Relaxed structures from a DFT study of these cases:
- an O vacancy with added S near the interface of amorphous SiO2 on amorphous InGaZnO4
- an O vacancy near the interface of amorphous SiO2 on amorphous InGaZnO4

They can include metastable forms and reference structures, such as a clean host or a free molecule. Learned potentials proposed many of the starting structures, and made any amorphous part.

A periodic cell (Ga20In20O149SSi35Zn20, charge +3, net moment 1 μB), relaxed in HSE06:
245
Lattice="11 0 0 0 11 0 0 0 26.3236" pbc="T T T"
Si 9.314 10.028 0.132
O 4.729 10.24 0.093
O 7.622 9.894 0.247
O 6.724 1.84 0.351
O 9.767 0.492 0.467
Zn 8.869 2.102 0.477
O 1.582 7.428 0.502
O 4.66 3.68 0.551
Zn 0.418 5.78 0.606
Ga 6.275 0.112 0.709
O 2.172 2.417 0.749
O 2.094 10.336 0.82
In 5.375 5.73 0.858
O 9.498 6.011 0.991
O 6.54 7.447 1.134
O 10.012 8.994 1.203
In 8.523 7.592 1.742
Ga 1.01 8.695 1.849
Zn 3.041 3.791 1.957
O 9.145 3.149 2.109
In 1.918 0.921 2.198
O 1.103 4.658 2.185
O 6.069 10.788 2.496
O 4.35 5.346 2.668
Zn 4.652 9.358 2.654
Ga 10.768 3.509 2.83
O 2.822 8.422 2.825
O 0.175 7.394 3.039
O 6.077 2.776 3.218
O 0.798 10.177 3.153
Zn 7.913 2.314 3.256
O 0.525 1.938 3.384
O 3.524 10.916 3.358
O 3.203 2.528 3.512
O 8.204 8.489 3.6
Zn 3.763 6.952 3.725
Ga 5.57 4.441 3.775
Zn 7.45 10.244 3.805
O 7.03 5.558 3.88
Zn 0.945 5.809 3.863
In 5.049 1.179 4.024
Ga 2.306 9.76 4.148
O 8.607 0.779 4.203
O 5.212 8.215 4.255
O 10.439 4.402 4.49
In 10.051 8.078 4.588
In 10.678 0.529 4.672
Zn 6.906 7.358 4.753
O 2.531 6.091 4.984
Ga 2.583 2.126 5.203
In 8.463 4.791 5.175
O 6.25 10.898 5.283
O 1.752 0.506 5.489
O 4.845 4.537 5.48
O 10.573 9.698 5.638
O 7.312 3.131 5.693
O 8.73 6.823 5.688
O 2.766 8.979 5.719
Zn 5.106 9.338 5.94
O 4.28 1.806 5.968
O 0.324 6.927 6.043
In 7.869 1.151 6.298
O 1.877 3.49 6.346
Zn 10.842 3.491 6.309
Ga 3.222 4.892 6.293
O 10.039 1.72 6.378
Ga 2.025 7.465 6.484
Ga 5.737 3.502 6.775
O 6.294 7.964 6.904
O 9.397 4.66 7.191
Ga 9.979 6.435 7.153
In 2.15 10.413 7.307
O 8.285 10.416 7.427
O 3.229 6.364 7.48
Zn 10.11 9.744 7.467
O 4.354 10.152 7.623
Ga 4.595 0.984 7.718
O 6.22 1.86 7.705
O 3.992 3.849 7.884
O 6.476 4.921 7.873
Ga 7.499 8.851 7.945
Zn 5.296 6.645 7.966
O 1.655 8.481 8.115
O 9.17 7.842 8.22
O 2.815 1.239 8.334
Zn 10.311 1.516 8.383
Ga 2.362 3.018 8.401
O 0.373 10.851 8.362
O 8.516 2.298 8.732
Ga 7.986 4.115 8.663
O 0.535 3.143 8.814
O 0.205 6.126 8.974
In 2.338 7.015 9.456
Ga 6.88 1.605 9.61
O 4.57 7.653 9.552
O 5.145 0.763 9.742
Zn 4.798 4.161 9.743
O 7.006 9.266 9.664
Ga 9.647 6.881 9.764
In 4.872 9.68 9.834
O 9.01 5.11 9.884
Ga 10.753 4.342 9.973
Zn 0.88 9.774 10.031
O 6.577 3.414 10.137
O 3.078 3.15 10.248
O 2.783 10.182 10.517
O 3.607 5.654 10.599
In 3.071 1.185 10.743
O 10.313 10.799 10.7
In 8.486 9.855 11.005
O 1.476 8.115 11.108
O 7.667 0.978 11.231
O 6.483 6.103 11.174
O 9.542 7.869 11.222
O 9.85 2.942 11.411
O 0.685 5.074 11.443
Ga 4.781 6.95 11.393
Zn 2.539 4.381 11.656
Ga 10.575 1.24 11.829
In 7.644 3.071 12.014
O 4.796 8.813 11.967
O 1.36 1.708 12.093
S 7.446 5.688 12.326
In 0.236 7.104 12.467
O 3.813 0.537 12.566
In 2.773 9.312 12.659
Zn 10.821 4.002 12.83
O 7.569 9.486 12.828
O 5.628 2.687 12.915
O 4.508 6.431 13.166
O 9.896 0.202 13.295
Zn 7.867 0.427 13.421
Si 4.901 1.309 13.472
O 2.858 4.54 13.571
O 10.154 5.67 13.647
O 2.041 7.239 13.604
Ga 5.737 9.289 13.586
O 10.334 8.56 13.708
Zn 8.45 8.066 13.81
O 1.306 10.38 13.811
O 5.992 0.189 13.871
O 8.286 2.29 13.912
Si 3.15 6.136 13.971
Si 10.737 10.063 14.136
In 1.822 1.548 14.171
O 10.91 2.71 14.201
In 4.812 3.932 14.54
O 4.015 9.356 14.516
O 3.961 1.992 14.63
O 6.536 7.913 14.572
O 6.35 5.164 14.937
Si 9.475 2.639 14.983
Si 9.696 5.567 15.21
O 8.485 6.653 15.375
O 9.114 4.115 15.532
Si 6.808 6.592 15.486
O 3.507 5.924 15.568
O 10.244 10.188 15.664
O 1.617 1.782 16.139
Si 4.006 9.676 16.131
O 9.559 1.643 16.226
O 10.936 5.875 16.161
O 5.319 10.553 16.4
O 2.71 10.473 16.638
O 7.82 10.815 16.592
Si 9.406 0.108 16.698
O 4.369 3.866 16.807
O 6.427 6.89 17.012
O 4.198 8.339 16.994
Si 3.466 5.248 17.059
O 6.159 1.868 17.23
Si 6.431 0.254 17.299
Si 2.314 0.928 17.284
O 1.968 4.905 17.503
Si 0.478 5.555 17.646
Si 4.861 2.632 17.84
O 3.649 1.603 17.929
Si 5.175 7.423 17.889
O 4.239 6.116 18.163
O 9.922 10.794 18.175
O 0.574 6.999 18.345
O 1.322 0.772 18.537
O 10.504 4.561 18.456
O 6.379 10.751 18.83
Si 10.851 0.679 19.168
O 5.275 3.295 19.239
O 5.79 8.18 19.176
O 10.043 2.076 19.267
Si 10.299 3.587 19.739
O 2.584 8.109 19.652
Si 1.149 7.377 19.794
Si 5.848 9.656 19.895
O 4.32 9.957 20.331
O 3.104 3.997 20.446
O 0.023 0.004 20.611
O 0.639 3.515 20.616
Si 4.694 3.91 20.615
O 1.349 6.018 20.626
O 0.152 8.381 20.56
O 9.098 4.132 20.694
O 5.218 5.424 20.84
Si 3.299 8.856 20.905
Si 1.751 4.542 21.105
O 6.712 9.723 21.246
Si 0.553 9.711 21.406
O 2.147 9.654 21.703
O 4.032 7.697 21.79
O 5.067 2.996 21.886
Si 4.965 6.413 22.093
Si 8.84 3.95 22.28
O 7.596 2.975 22.537
O 6.43 6.924 22.492
O 1.876 4.601 22.705
O 6.084 0.807 22.816
O 10.852 9.712 22.838
Si 6.76 10.34 22.762
Si 6.14 2.402 22.933
O 8.865 7.994 22.858
O 10.203 3.439 22.978
O 8.512 5.37 23.052
O 8.341 10.559 23.087
Si 7.826 6.842 23.247
O 4.312 5.508 23.296
Si 9.412 9.413 23.443
Si 2.881 4.991 23.887
O 6.082 9.386 23.855
O 5.761 2.855 24.455
Si 10.583 3.421 24.553
O 2.316 6.291 24.686
O 0.723 2.316 24.849
O 2.951 3.647 24.814
O 7.569 6.891 24.861
O 9.631 9.346 25.032
O 2.964 0.856 25.145
O 2.833 9.029 25.058
O 10.89 4.891 25.203
O 9.124 3.143 25.252
Si 2.234 2.31 25.441
In 8.705 5.221 25.611
In 6.142 8.405 25.597
Si 2.744 7.508 25.657
Si 3.139 10.405 25.891
Si 5.949 3.158 26.03
O 4.3 7.192 26.104
O 6.87 4.499 26.279

A periodic cell (Ga20In20O149SSi35Zn20, charge +3, net moment 1 μB), relaxed in HSE06:
245
Lattice="11 0 0 0 11 0 0 0 26.3236" pbc="T T T"
Si 9.32 10.054 0.116
O 4.759 10.285 0.053
O 7.631 9.942 0.238
O 9.789 0.516 0.445
O 6.737 1.883 0.369
Zn 8.884 2.123 0.46
O 4.675 3.729 0.544
O 1.581 7.478 0.515
Zn 0.443 5.812 0.566
Ga 6.28 0.151 0.706
O 2.185 2.484 0.73
O 2.136 10.407 0.816
In 5.399 5.773 0.868
O 9.532 6.033 0.994
O 6.619 7.45 1.12
O 10.015 9.022 1.192
In 8.584 7.595 1.82
Ga 0.956 8.725 1.877
Zn 3.049 3.847 1.951
O 9.138 3.186 2.081
In 1.918 0.984 2.176
O 1.091 4.718 2.182
O 6.043 10.828 2.49
O 4.349 5.405 2.676
Zn 4.602 9.411 2.671
Ga 10.738 3.584 2.822
O 2.746 8.467 2.844
O 0.065 7.464 3.095
O 0.767 10.26 3.118
Zn 7.893 2.411 3.248
O 6.058 2.854 3.239
O 0.524 2.021 3.371
O 3.503 10.956 3.375
O 3.189 2.562 3.486
O 8.182 8.526 3.649
Zn 3.7 7.001 3.737
Ga 5.572 4.524 3.802
Zn 0.884 5.87 3.837
Zn 7.429 10.291 3.797
O 7.036 5.629 3.936
In 5.031 1.234 4.007
O 8.565 0.853 4.188
O 5.159 8.263 4.25
Ga 2.248 9.83 4.157
O 10.385 4.462 4.495
In 10.637 0.591 4.587
In 9.985 8.086 4.729
Zn 6.864 7.423 4.81
O 2.439 6.14 4.982
Ga 2.547 2.165 5.174
In 8.445 4.907 5.3
O 6.231 10.958 5.276
O 1.71 0.548 5.466
O 4.807 4.614 5.494
O 10.529 9.799 5.621
O 7.292 3.209 5.723
O 2.672 9.019 5.717
O 4.243 1.858 5.947
O 8.661 6.911 5.864
Zn 5.077 9.389 5.926
O 0.224 7.023 6.162
In 7.826 1.209 6.295
O 1.838 3.521 6.319
Zn 10.807 3.513 6.278
Ga 3.155 4.938 6.273
O 10.013 1.711 6.387
Ga 1.95 7.519 6.511
Ga 5.691 3.549 6.774
O 6.224 7.994 6.885
O 9.418 4.675 7.272
In 2.09 10.459 7.296
O 3.219 6.424 7.438
Ga 10.015 6.479 7.444
Zn 10.022 10.186 7.373
O 8.157 10.387 7.448
O 4.307 10.169 7.585
Ga 4.538 0.996 7.68
O 6.159 1.886 7.675
O 3.949 3.892 7.876
O 6.459 4.924 7.918
Zn 5.242 6.639 7.893
Ga 7.478 8.769 7.972
O 1.652 8.567 8.161
O 2.766 1.263 8.299
Zn 10.32 1.669 8.45
Ga 2.345 3.043 8.403
O 0.345 10.97 8.429
O 8.825 7.528 8.528
O 8.464 2.259 8.652
Ga 7.982 4.069 8.674
O 0.535 3.204 8.843
O 0.429 6.119 8.777
In 2.343 7.015 9.427
Ga 6.803 1.594 9.527
O 4.569 7.642 9.519
O 5.065 0.75 9.675
Zn 4.8 4.119 9.731
O 6.973 9.109 9.734
Ga 10.878 4.677 9.751
In 4.835 9.677 9.805
O 9.02 5.027 9.939
Zn 0.828 9.68 9.976
O 3.075 3.109 10.248
O 6.572 3.382 10.152
Ga 8.48 6.792 10.196
O 2.75 10.126 10.502
O 3.651 5.623 10.569
In 2.999 1.138 10.729
O 10.281 10.617 10.811
O 7.512 0.861 11.077
O 6.729 6.225 11.109
O 1.426 8.056 11.085
In 8.359 9.921 11.095
Ga 4.827 6.936 11.315
O 0.68 5.015 11.4
O 9.252 7.698 11.523
O 9.665 2.674 11.58
Zn 2.546 4.362 11.628
Ga 10.535 1.07 11.932
O 4.811 8.773 11.944
O 1.316 1.608 12.097
In 7.593 2.769 12.068
In 0.238 7.011 12.427
O 3.815 0.46 12.52
S 7.261 5.516 12.502
In 2.767 9.26 12.633
Zn 10.723 3.877 12.691
O 5.617 2.595 12.922
O 7.587 9.499 12.967
O 4.608 6.355 13.075
O 9.89 0.076 13.439
Si 4.872 1.22 13.461
O 2.934 4.493 13.529
O 2.131 7.172 13.518
Zn 8.502 7.879 13.549
O 10.208 5.558 13.609
Ga 5.741 9.218 13.581
O 10.418 8.433 13.772
O 1.337 10.308 13.843
O 5.957 0.125 13.901
Si 3.246 6.086 13.903
Zn 7.905 0.214 14.031
O 8.249 2.146 14.07
In 1.786 1.495 14.178
O 10.914 2.67 14.184
Si 10.789 9.932 14.211
In 4.824 3.842 14.538
O 6.525 7.814 14.519
O 4.025 9.285 14.51
O 3.925 1.92 14.604
O 6.413 5.08 14.853
Si 9.515 2.582 15.018
Si 9.741 5.505 15.167
O 8.526 6.593 15.285
Si 6.862 6.528 15.427
O 9.15 4.066 15.543
O 3.611 5.872 15.51
O 10.339 10.087 15.762
O 10.966 5.848 16.127
Si 4.043 9.61 16.12
O 1.635 1.719 16.151
O 9.694 1.598 16.271
O 5.365 10.483 16.388
O 7.87 10.851 16.427
Si 9.48 0.066 16.718
O 2.759 10.409 16.651
O 4.395 3.808 16.784
Si 3.519 5.217 17.016
O 6.483 6.788 16.963
O 4.266 8.274 16.975
Si 6.481 0.212 17.247
O 6.166 1.816 17.221
Si 2.329 0.857 17.288
O 2.013 4.909 17.447
Si 0.517 5.546 17.609
Si 4.867 2.58 17.841
O 3.651 1.556 17.943
Si 5.254 7.356 17.855
O 4.302 6.059 18.133
O 9.85 10.772 18.238
O 0.603 6.995 18.3
O 10.563 4.549 18.44
O 1.31 0.66 18.516
O 6.53 10.665 18.759
O 5.884 8.121 19.133
Si 10.851 0.649 19.186
O 5.282 3.256 19.232
O 10.098 2.074 19.262
O 2.622 8.112 19.582
Si 10.342 3.587 19.731
Si 1.188 7.381 19.743
Si 5.933 9.608 19.84
O 4.392 9.933 20.214
O 3.13 3.984 20.46
O 0.204 8.387 20.523
O 0.03 0.002 20.639
O 0.668 3.529 20.629
Si 4.72 3.89 20.613
O 1.398 6.024 20.573
O 9.125 4.126 20.668
O 5.255 5.402 20.824
Si 3.352 8.862 20.821
Si 1.781 4.561 21.102
O 6.749 9.716 21.215
Si 0.606 9.701 21.394
O 2.213 9.673 21.628
O 4.079 7.706 21.713
O 5.095 2.981 21.885
Si 5.003 6.423 22.054
Si 8.862 3.961 22.258
O 6.467 6.94 22.442
O 7.623 2.98 22.523
O 1.892 4.676 22.7
Si 6.824 10.337 22.732
O 6.141 0.801 22.81
O 8.909 7.993 22.838
O 10.93 9.662 22.84
Si 6.175 2.398 22.933
O 10.224 3.457 22.963
O 8.53 5.382 23.014
O 8.414 10.56 23.016
Si 7.853 6.852 23.216
O 4.336 5.554 23.275
Si 9.465 9.41 23.419
O 6.17 9.375 23.832
Si 2.908 5.045 23.882
O 5.792 2.858 24.453
Si 10.599 3.46 24.538
O 2.36 6.332 24.714
O 0.746 2.363 24.834
O 2.98 3.691 24.791
O 7.587 6.9 24.828
O 9.636 9.369 25.016
O 2.989 0.909 25.128
O 2.844 9.074 25.062
O 9.146 3.183 25.246
O 10.903 4.938 25.173
Si 2.258 2.36 25.424
In 8.718 5.259 25.616
In 6.2 8.434 25.602
Si 2.764 7.562 25.684
Si 3.163 10.459 25.88
Si 5.964 3.194 26.026
O 4.319 7.26 26.149
O 6.883 4.534 26.266

A periodic cell (Ga20In20O149SSi35Zn20, charge +2), relaxed in HSE06:
245
Lattice="11 0 0 0 11 0 0 0 26.3236" pbc="T T T"
O 6.87 4.542 0.013
Si 9.315 10.056 0.11
O 4.743 10.29 0.053
O 7.623 9.941 0.203
O 6.715 1.881 0.417
O 9.767 0.517 0.463
Zn 8.855 2.122 0.497
O 1.549 7.474 0.519
O 4.648 3.738 0.584
Zn 0.419 5.799 0.558
Ga 6.273 0.138 0.712
O 2.159 2.468 0.722
O 2.128 10.403 0.815
In 5.372 5.789 0.901
O 9.509 6.028 0.985
O 6.591 7.469 1.132
O 9.992 9.016 1.19
In 8.567 7.588 1.817
Zn 3.021 3.83 1.946
Ga 0.936 8.704 1.89
O 9.101 3.173 2.119
In 1.923 0.97 2.18
O 1.069 4.7 2.169
O 6.046 10.779 2.489
O 4.312 5.395 2.689
Zn 4.599 9.364 2.672
Ga 10.719 3.563 2.821
O 2.725 8.437 2.851
O 0.036 7.443 3.092
O 0.763 10.239 3.112
O 6.029 2.814 3.221
Zn 7.873 2.388 3.309
O 0.504 1.996 3.353
O 3.512 10.912 3.369
O 3.174 2.514 3.459
O 8.164 8.488 3.655
Ga 5.535 4.48 3.788
Zn 0.86 5.849 3.831
Zn 3.667 6.976 3.767
Zn 7.422 10.251 3.814
O 7 5.582 3.933
In 5.041 1.181 4.008
O 8.555 0.807 4.198
O 5.143 8.22 4.249
Ga 2.241 9.81 4.162
O 10.37 4.455 4.479
In 10.634 0.559 4.573
In 9.966 8.057 4.74
Zn 6.845 7.374 4.82
O 2.399 6.114 4.996
Ga 2.561 2.132 5.162
In 8.411 4.86 5.293
O 6.222 10.905 5.286
O 1.733 0.504 5.431
O 4.753 4.546 5.464
O 10.544 9.77 5.614
O 7.268 3.128 5.686
O 2.659 8.974 5.72
O 8.639 6.868 5.85
O 4.26 1.823 5.943
Zn 5.074 9.338 5.934
Zn 10.821 3.488 6.247
O 0.196 7.042 6.194
In 7.852 1.161 6.33
O 10.047 1.682 6.342
O 1.833 3.476 6.272
Ga 3.123 4.894 6.276
Ga 1.934 7.484 6.543
Ga 5.634 3.456 6.73
O 6.199 7.93 6.873
O 9.413 4.619 7.213
In 2.092 10.419 7.27
O 3.203 6.373 7.441
Zn 10.04 10.099 7.388
O 8.177 10.294 7.415
Ga 9.987 6.428 7.451
O 4.314 10.094 7.611
Ga 4.536 0.915 7.7
O 6.137 1.799 7.679
O 6.456 4.875 7.782
O 3.931 3.837 7.869
Zn 5.239 6.565 7.906
Ga 7.46 8.696 7.959
O 1.706 8.542 8.214
O 2.783 1.187 8.28
Zn 10.349 1.619 8.395
Ga 2.357 2.954 8.437
O 0.372 10.921 8.4
O 8.467 2.165 8.52
O 8.765 7.438 8.531
Ga 7.949 3.989 8.566
O 0.422 6.049 8.727
O 0.543 3.155 8.791
In 2.343 6.919 9.442
Ga 6.817 1.503 9.509
O 4.575 7.529 9.558
Zn 4.806 4.026 9.741
Ga 10.83 4.605 9.706
O 6.942 9.079 9.706
O 5.08 0.658 9.753
O 8.98 4.951 9.824
In 4.82 9.559 9.834
O 6.619 3.34 9.983
Zn 0.924 9.651 10
O 3.102 3.026 10.237
Ga 8.39 6.67 10.206
O 3.638 5.522 10.576
O 10.319 10.536 10.733
O 2.87 10.101 10.758
In 3.125 1.113 10.924
O 7.688 0.837 10.995
In 8.407 9.82 11.025
O 6.694 6.123 11.147
O 1.448 8.005 11.07
O 0.625 5.038 11.306
Ga 4.835 6.736 11.412
O 9.226 7.665 11.439
O 9.789 2.717 11.46
Zn 2.473 4.276 11.58
Ga 10.521 1.046 11.786
In 7.748 2.85 11.879
O 1.268 1.589 11.952
O 4.777 8.526 12.058
In 0.198 6.968 12.365
O 5.726 2.639 12.496
S 7.441 5.383 12.504
Zn 10.856 3.887 12.717
In 2.717 9.023 12.76
O 7.573 9.46 12.885
O 3.617 1.069 12.974
O 4.457 5.821 13.137
O 9.864 0.08 13.311
Si 5.076 1.537 13.543
O 2.324 4.345 13.472
O 2.129 7.051 13.491
Zn 8.48 7.824 13.491
O 5.939 0.166 13.643
O 10.267 5.567 13.636
Ga 5.762 9.221 13.58
O 10.395 8.442 13.668
Zn 7.883 0.275 13.754
O 1.309 10.293 13.774
Si 2.996 5.75 13.95
In 1.787 1.555 14.018
O 8.226 2.197 13.978
O 10.883 2.611 14.145
In 5.579 4.231 14.137
Si 10.751 9.944 14.115
O 6.584 7.797 14.488
O 4.049 9.298 14.504
O 4.906 2.44 14.846
Si 9.479 2.592 14.964
Si 9.795 5.53 15.191
O 8.656 6.697 15.367
O 9.145 4.089 15.481
O 3.418 5.683 15.513
O 6.422 5.29 15.575
Si 7.008 6.752 15.659
O 10.284 10.11 15.658
O 2.064 1.915 15.938
O 0.047 5.774 16.149
Si 4.051 9.699 16.104
O 9.655 1.601 16.215
O 5.353 10.628 16.283
O 7.848 10.819 16.477
O 2.726 10.476 16.567
Si 9.446 0.063 16.662
O 4.273 8.429 17.046
O 4.362 3.778 17.059
Si 3.557 5.158 17.058
O 6.692 7.361 17.112
Si 2.442 0.977 17.169
Si 6.468 0.228 17.266
O 6.268 1.825 17.395
O 2.061 4.988 17.649
Si 0.549 5.557 17.663
Si 4.92 2.562 17.947
Si 5.281 7.5 17.902
O 3.752 1.449 18.005
O 4.439 6.133 18.001
O 1.245 0.931 18.242
O 9.902 10.788 18.168
O 0.532 7.03 18.326
O 10.551 4.57 18.468
O 6.423 10.575 18.741
Si 10.888 0.724 19.062
O 10.052 2.091 19.27
O 5.722 8.115 19.335
O 5.315 3.124 19.414
O 2.572 8.138 19.628
Si 10.309 3.601 19.743
Si 1.133 7.406 19.764
Si 5.844 9.637 19.917
O 4.32 9.987 20.349
O 0.223 0.044 20.474
O 3.097 4.01 20.459
O 0.143 8.412 20.543
O 1.34 6.048 20.599
O 0.625 3.545 20.66
Si 4.679 3.868 20.68
O 9.083 4.133 20.679
O 5.227 5.383 20.87
Si 3.306 8.857 20.887
Si 1.749 4.582 21.103
O 6.713 9.798 21.259
Si 0.583 9.75 21.354
O 2.156 9.623 21.725
O 4.028 7.688 21.764
O 4.963 3.025 22.026
Si 4.98 6.423 22.079
Si 8.807 3.974 22.262
O 6.447 6.961 22.449
O 7.537 3.032 22.534
O 1.885 4.69 22.704
O 10.806 9.838 22.745
Si 6.736 10.376 22.787
O 6.061 0.84 22.882
O 8.876 8.041 22.853
Si 6.105 2.436 22.993
O 10.155 3.439 22.976
O 8.52 5.41 23.021
O 8.31 10.602 23.131
Si 7.834 6.88 23.22
O 4.333 5.571 23.329
Si 9.414 9.472 23.421
O 6.059 9.383 23.846
Si 2.896 5.043 23.893
O 5.78 2.887 24.524
Si 10.558 3.448 24.543
O 2.332 6.319 24.738
O 0.716 2.36 24.826
O 2.957 3.684 24.798
O 7.564 6.914 24.834
O 9.681 9.397 25.008
O 2.962 0.901 25.116
O 2.824 9.066 25.067
O 10.868 4.93 25.166
O 9.114 3.176 25.275
Si 2.229 2.351 25.418
In 8.685 5.257 25.611
In 6.161 8.434 25.606
Si 2.737 7.558 25.694
Si 3.147 10.456 25.876
Si 5.949 3.203 26.092
O 4.288 7.261 26.173

A periodic cell (Ga20In20O149SSi35Zn20, charge +1, net moment 1 μB), relaxed in HSE06:
245
Lattice="11 0 0 0 11 0 0 0 26.3236" pbc="T T T"
O 6.871 4.561 0.011
O 4.761 10.314 0.017
Si 9.313 10.075 0.105
O 7.622 9.963 0.187
O 9.759 0.541 0.44
O 6.71 1.9 0.413
O 1.543 7.498 0.518
Zn 8.838 2.143 0.55
O 4.645 3.766 0.574
Zn 0.426 5.81 0.565
Ga 6.275 0.157 0.71
O 2.168 2.495 0.714
O 2.152 10.446 0.807
In 5.377 5.81 0.909
O 9.517 6.041 0.987
O 6.619 7.473 1.123
O 9.986 9.037 1.187
In 8.59 7.595 1.849
Ga 0.923 8.709 1.912
Zn 3.009 3.858 1.954
In 1.924 0.997 2.18
O 9.06 3.19 2.163
O 1.053 4.72 2.172
O 6.042 10.781 2.477
O 4.304 5.416 2.681
Zn 4.592 9.377 2.688
Ga 10.694 3.588 2.831
O 2.702 8.454 2.85
O 10.993 7.461 3.098
O 0.758 10.261 3.097
O 6.002 2.834 3.186
O 0.478 2.011 3.324
Zn 7.857 2.445 3.426
O 3.152 2.521 3.439
O 3.512 10.924 3.362
O 8.159 8.506 3.667
Ga 5.53 4.499 3.782
Zn 3.647 6.993 3.77
Zn 7.409 10.266 3.822
O 6.996 5.601 3.94
Zn 0.823 5.867 3.854
In 5.038 1.198 3.996
O 8.556 0.803 4.213
O 5.131 8.226 4.24
Ga 2.23 9.841 4.166
O 10.349 4.489 4.476
In 10.637 0.582 4.576
Zn 6.827 7.389 4.844
In 9.95 8.091 4.772
O 2.381 6.134 4.981
Ga 2.563 2.166 5.161
In 8.391 4.894 5.337
O 6.198 10.911 5.27
O 1.745 0.527 5.404
O 4.741 4.561 5.448
O 7.279 3.11 5.604
O 10.613 9.787 5.625
O 2.649 8.986 5.71
O 4.271 1.871 5.918
O 8.612 6.91 5.869
Zn 5.054 9.345 5.936
O 1.829 3.517 6.228
Zn 10.831 3.524 6.249
O 0.174 7.04 6.194
In 7.875 1.164 6.343
O 10.075 1.71 6.331
Ga 3.118 4.919 6.275
Ga 1.912 7.503 6.538
Ga 5.627 3.455 6.701
O 6.172 7.927 6.874
O 9.43 4.643 7.21
O 8.197 10.248 7.323
In 2.061 10.442 7.259
O 3.18 6.392 7.423
Zn 10.056 10.099 7.401
Ga 9.971 6.461 7.489
O 6.138 1.788 7.634
O 4.282 10.127 7.581
Ga 4.512 0.944 7.683
O 6.497 4.86 7.695
O 3.941 3.865 7.878
Ga 7.461 8.679 7.946
Zn 5.243 6.571 7.964
O 2.753 1.228 8.199
O 1.65 8.576 8.191
Zn 10.361 1.655 8.406
O 0.354 10.953 8.425
O 8.465 2.155 8.464
Ga 2.387 2.979 8.484
Ga 7.936 3.983 8.582
O 8.748 7.44 8.569
O 0.432 6.085 8.727
O 0.566 3.192 8.79
In 2.332 6.966 9.432
Ga 6.787 1.486 9.464
O 4.436 7.612 9.496
O 6.904 9.183 9.643
O 5.029 0.702 9.716
Ga 10.831 4.644 9.681
Zn 4.839 4.08 9.791
O 8.994 4.93 9.812
In 4.789 9.602 9.791
O 6.625 3.311 9.944
Zn 0.938 9.678 10.025
Ga 8.241 6.605 10.244
O 3.133 3.024 10.26
O 3.6 5.554 10.57
O 6.501 6.167 10.645
O 2.868 10.135 10.761
O 10.348 10.51 10.803
O 7.658 0.784 10.916
In 3.155 1.132 11.03
In 8.412 9.799 10.987
O 1.428 8.009 11.077
O 0.578 5.024 11.326
Ga 4.889 6.74 11.336
O 9.773 2.597 11.446
O 9.163 7.621 11.435
Zn 2.423 4.309 11.539
Ga 10.603 0.994 11.89
In 7.736 2.729 11.859
O 1.308 1.66 12.017
O 4.772 8.509 12.052
O 5.724 2.552 12.424
In 0.17 6.972 12.368
Zn 10.61 3.907 12.639
S 7.641 5.133 12.654
In 2.725 8.949 12.755
O 7.562 9.483 12.848
O 3.613 1.128 13.082
O 4.517 5.764 13.12
O 9.902 0.051 13.386
O 2.154 6.922 13.432
Zn 8.444 7.808 13.424
O 2.431 4.223 13.474
Si 5.117 1.547 13.565
Ga 5.769 9.206 13.557
O 5.942 0.154 13.686
O 10.275 5.566 13.678
O 10.325 8.384 13.698
O 1.322 10.107 13.722
Zn 7.908 0.215 13.814
Si 3.073 5.68 13.93
In 1.935 2.108 14.03
O 8.239 2.13 14.018
O 10.867 2.699 14.131
In 5.775 4.264 14.116
Si 10.79 9.871 14.133
O 6.654 7.769 14.433
O 4.09 9.245 14.519
O 5.021 2.51 14.837
Si 9.487 2.575 14.981
Si 9.782 5.504 15.228
O 9.122 4.061 15.523
O 3.406 5.653 15.51
O 8.659 6.661 15.468
O 6.33 5.364 15.684
Si 7.018 6.782 15.686
O 10.336 10.048 15.691
O 2.081 2.055 15.999
Si 4.058 9.727 16.089
O 9.738 1.571 16.211
O 0.062 5.723 16.162
O 5.386 10.62 16.292
O 2.748 10.564 16.482
O 7.89 10.824 16.475
Si 9.501 0.035 16.657
O 4.388 3.78 17.096
Si 3.591 5.162 17.055
O 6.664 7.507 17.08
O 4.208 8.495 17.104
Si 2.464 1.031 17.151
Si 6.505 0.224 17.264
O 6.3 1.821 17.408
O 2.098 5.002 17.672
Si 0.58 5.551 17.67
Si 5.261 7.557 17.893
O 3.781 1.447 18.013
Si 4.952 2.557 17.962
O 4.465 6.163 17.978
O 1.273 0.929 18.233
O 9.928 10.781 18.179
O 0.55 7.034 18.318
O 10.587 4.574 18.497
O 6.455 10.575 18.743
Si 10.92 0.723 19.055
O 10.085 2.089 19.277
O 5.715 8.127 19.345
O 5.343 3.109 19.436
O 2.587 8.151 19.628
Si 10.334 3.597 19.759
Si 1.151 7.413 19.753
Si 5.857 9.649 19.918
O 4.335 10.005 20.36
O 0.259 0.048 20.471
O 3.108 4.004 20.459
O 0.161 8.415 20.541
O 1.36 6.053 20.585
O 0.639 3.548 20.694
Si 4.69 3.863 20.686
O 9.096 4.121 20.685
O 5.233 5.38 20.875
Si 3.324 8.866 20.887
Si 1.767 4.592 21.105
O 6.728 9.812 21.258
Si 0.602 9.752 21.353
O 2.173 9.621 21.733
O 4.043 7.694 21.762
O 4.962 3.026 22.039
Si 4.996 6.43 22.077
Si 8.813 3.977 22.268
O 6.466 6.968 22.43
O 7.537 3.042 22.538
O 1.908 4.727 22.702
O 10.818 9.845 22.74
O 8.89 8.051 22.849
Si 6.75 10.382 22.788
O 6.072 0.846 22.894
Si 6.108 2.443 23.003
O 10.149 3.437 22.996
O 8.532 5.42 23.009
O 8.326 10.614 23.125
Si 7.847 6.889 23.214
O 4.354 5.591 23.337
Si 9.427 9.482 23.42
O 6.082 9.377 23.837
Si 2.912 5.07 23.898
O 5.782 2.903 24.527
Si 10.559 3.459 24.562
O 2.348 6.345 24.743
O 0.727 2.377 24.825
O 2.965 3.706 24.791
O 7.572 6.922 24.824
O 9.689 9.408 25.005
O 2.976 0.928 25.098
O 2.825 9.09 25.066
O 10.875 4.948 25.164
O 9.126 3.189 25.312
Si 2.24 2.374 25.415
In 8.688 5.273 25.622
In 6.176 8.453 25.614
Si 2.74 7.586 25.704
Si 3.16 10.486 25.867
Si 5.948 3.223 26.096
O 4.291 7.293 26.189
